Relaxed surfaces of Ti3N2 (R-3c)

Miller indices refer to the conventional cell with roughly a = 5.2 Å, c = 14.4 Å. A slab's termination, or an adsorbate's site, needn't be the most stable one. Unless it was free, the lattice is the bulk crystal's, which may come from another functional.

A (11-23) slab (16 N and 24 Ti atoms), relaxed in RPBE:
40
Lattice="5.7137 0 0 2.3878 8.7268 0 0 0 23.7973" pbc="T T F"
N 6.99 6.009 7.644
N 2.438 2.492 8.228
N 4.19 8.266 8.333
Ti 3.435 0.719 8.367
Ti 4.297 3.419 8.448
Ti 5.28 6.467 8.374
Ti 2.429 7.205 8.625
Ti 0.761 1.368 8.672
Ti 1.493 4.3 8.665
N 5.301 4.796 9.526
N 4.664 1.852 9.635
Ti 2.741 2.363 10.547
Ti 3.55 5.328 10.569
Ti 4.329 8.149 10.587
N 2.439 7.148 10.681
N 1.81 4.212 10.785
Ti 5.646 3.204 10.93
Ti 6.413 6.016 10.942
Ti 4.787 0.249 10.965
N 2.913 0.758 11.85
N 4.677 6.546 11.947
Ti 2.803 7.055 12.832
Ti 1.177 1.288 12.856
Ti 1.944 4.099 12.868
N 5.78 3.091 13.012
N 5.151 0.156 13.117
Ti 4.04 1.975 13.228
Ti 5.649 7.882 13.211
Ti 4.849 4.941 13.251
N 2.925 5.451 14.163
N 2.289 2.507 14.271
Ti 6.097 3.004 15.133
Ti 6.829 5.936 15.125
Ti 5.16 0.098 15.172
Ti 3.292 3.885 15.349
Ti 2.31 0.836 15.423
Ti 4.155 6.584 15.431
N 5.788 7.764 15.465
N 5.152 4.812 15.569
N 0.6 1.295 16.153

A (11-23) slab with N added as an adsorbate (17 N and 24 Ti atoms), relaxed in RPBE with the first 25 atoms held:
41
Lattice="5.7137 0 0 2.3878 8.7268 0 0 0 23.7973" pbc="T T F"
N 6.99 6.009 6.394
N 2.438 2.492 6.978
Ti 3.435 0.719 7.117
Ti 5.28 6.467 7.124
N 4.19 8.266 7.083
Ti 4.297 3.419 7.198
Ti 0.761 1.368 7.422
Ti 1.493 4.3 7.415
Ti 2.429 7.205 7.375
N 5.301 4.796 8.276
N 4.664 1.852 8.385
Ti 2.741 2.363 9.297
Ti 3.55 5.328 9.319
Ti 4.329 8.149 9.337
N 2.439 7.148 9.431
N 1.81 4.212 9.535
Ti 4.787 0.249 9.715
Ti 5.646 3.204 9.68
Ti 6.413 6.016 9.692
N 2.913 0.758 10.6
N 4.677 6.546 10.697
Ti 1.177 1.288 11.606
Ti 1.944 4.099 11.618
Ti 2.803 7.055 11.582
N 5.78 3.091 11.762
N 5.171 0.146 11.841
Ti 5.668 7.874 11.93
Ti 4.032 1.945 12.016
Ti 4.799 4.955 12.025
N 2.218 2.473 13.02
N 2.934 5.468 12.96
Ti 6.028 3.056 13.796
Ti 6.823 5.876 13.83
Ti 5.285 0.091 13.928
Ti 3.367 3.749 14.13
N 5.967 7.717 14.078
Ti 2.525 0.746 14.227
Ti 4.174 6.725 14.233
N 4.427 1.897 14.276
N 5.17 4.823 14.295
N 3.476 8.407 15.01

A (11-23) slab (16 N and 24 Ti atoms), relaxed in RPBE with the first 25 atoms held:
40
Lattice="5.7137 0 0 2.3878 8.7268 0 0 0 23.7973" pbc="T T F"
N 6.99 6.009 6.394
N 2.438 2.492 6.978
Ti 3.435 0.719 7.117
Ti 5.28 6.467 7.124
N 4.19 8.266 7.083
Ti 4.297 3.419 7.198
Ti 0.761 1.368 7.422
Ti 1.493 4.3 7.415
Ti 2.429 7.205 7.375
N 5.301 4.796 8.276
N 4.664 1.852 8.385
Ti 2.741 2.363 9.297
Ti 3.55 5.328 9.319
Ti 4.329 8.149 9.337
N 2.439 7.148 9.431
N 1.81 4.212 9.535
Ti 4.787 0.249 9.715
Ti 5.646 3.204 9.68
Ti 6.413 6.016 9.692
N 2.913 0.758 10.6
N 4.677 6.546 10.697
Ti 1.177 1.288 11.606
Ti 1.944 4.099 11.618
Ti 2.803 7.055 11.582
N 5.78 3.091 11.762
N 5.157 0.151 11.824
Ti 5.661 7.883 11.931
Ti 4.017 1.969 11.993
Ti 4.816 4.959 12.02
N 2.941 5.485 12.944
N 2.285 2.468 13.097
Ti 6.067 3.111 13.779
Ti 6.809 5.879 13.843
Ti 5.28 0.008 13.876
Ti 3.279 3.875 14.114
N 5.905 7.719 14.084
Ti 2.397 0.691 14.218
N 5.137 4.811 14.343
Ti 4.164 6.698 14.261
N 3.388 8.371 15.041

A (01-12) slab (8 N and 12 Ti atoms), relaxed in RPBE:
20
Lattice="5.2236 0 0 0 5.7137 0 0 0 21.0223" pbc="T T F"
Ti 3.566 1.469 7.524
Ti 4.269 4.326 7.524
N 0.058 2.432 7.743
N 2.554 5.289 7.743
Ti 0.912 0.691 8.513
Ti 1.7 3.548 8.513
N 2.609 1.79 9.269
N 0.002 4.647 9.269
Ti 4.389 2.782 9.877
Ti 3.446 5.639 9.877
Ti 1.777 1.951 11.145
Ti 0.834 4.808 11.145
N 2.614 0.086 11.753
N 5.221 2.943 11.753
Ti 4.312 1.185 12.509
Ti 3.524 4.042 12.509
N 2.67 2.301 13.28
N 5.165 5.158 13.28
Ti 1.657 0.407 13.498
Ti 0.955 3.264 13.498

A (01-12) slab with N added as an adsorbate (9 N and 12 Ti atoms), relaxed in RPBE with the first 10 atoms held:
21
Lattice="5.2236 0 0 0 5.7137 0 0 0 21.0223" pbc="T T F"
Ti 3.566 1.469 6.274
Ti 4.269 4.326 6.274
N 0.058 2.432 6.493
N 2.554 5.289 6.493
Ti 0.912 0.691 7.263
Ti 1.7 3.548 7.263
N 2.609 1.79 8.019
N 0.002 4.647 8.019
Ti 4.389 2.782 8.627
Ti 3.446 5.639 8.627
Ti 1.789 1.968 9.889
Ti 0.835 4.763 9.892
N 2.601 0.043 10.477
N 0.028 2.921 10.563
Ti 4.286 1.206 11.179
Ti 3.551 4.08 11.396
N 2.655 2.218 11.882
N 5.219 5.242 11.914
Ti 1.723 0.393 12.293
Ti 1.09 3.402 12.375
N 2.474 4.596 13.056
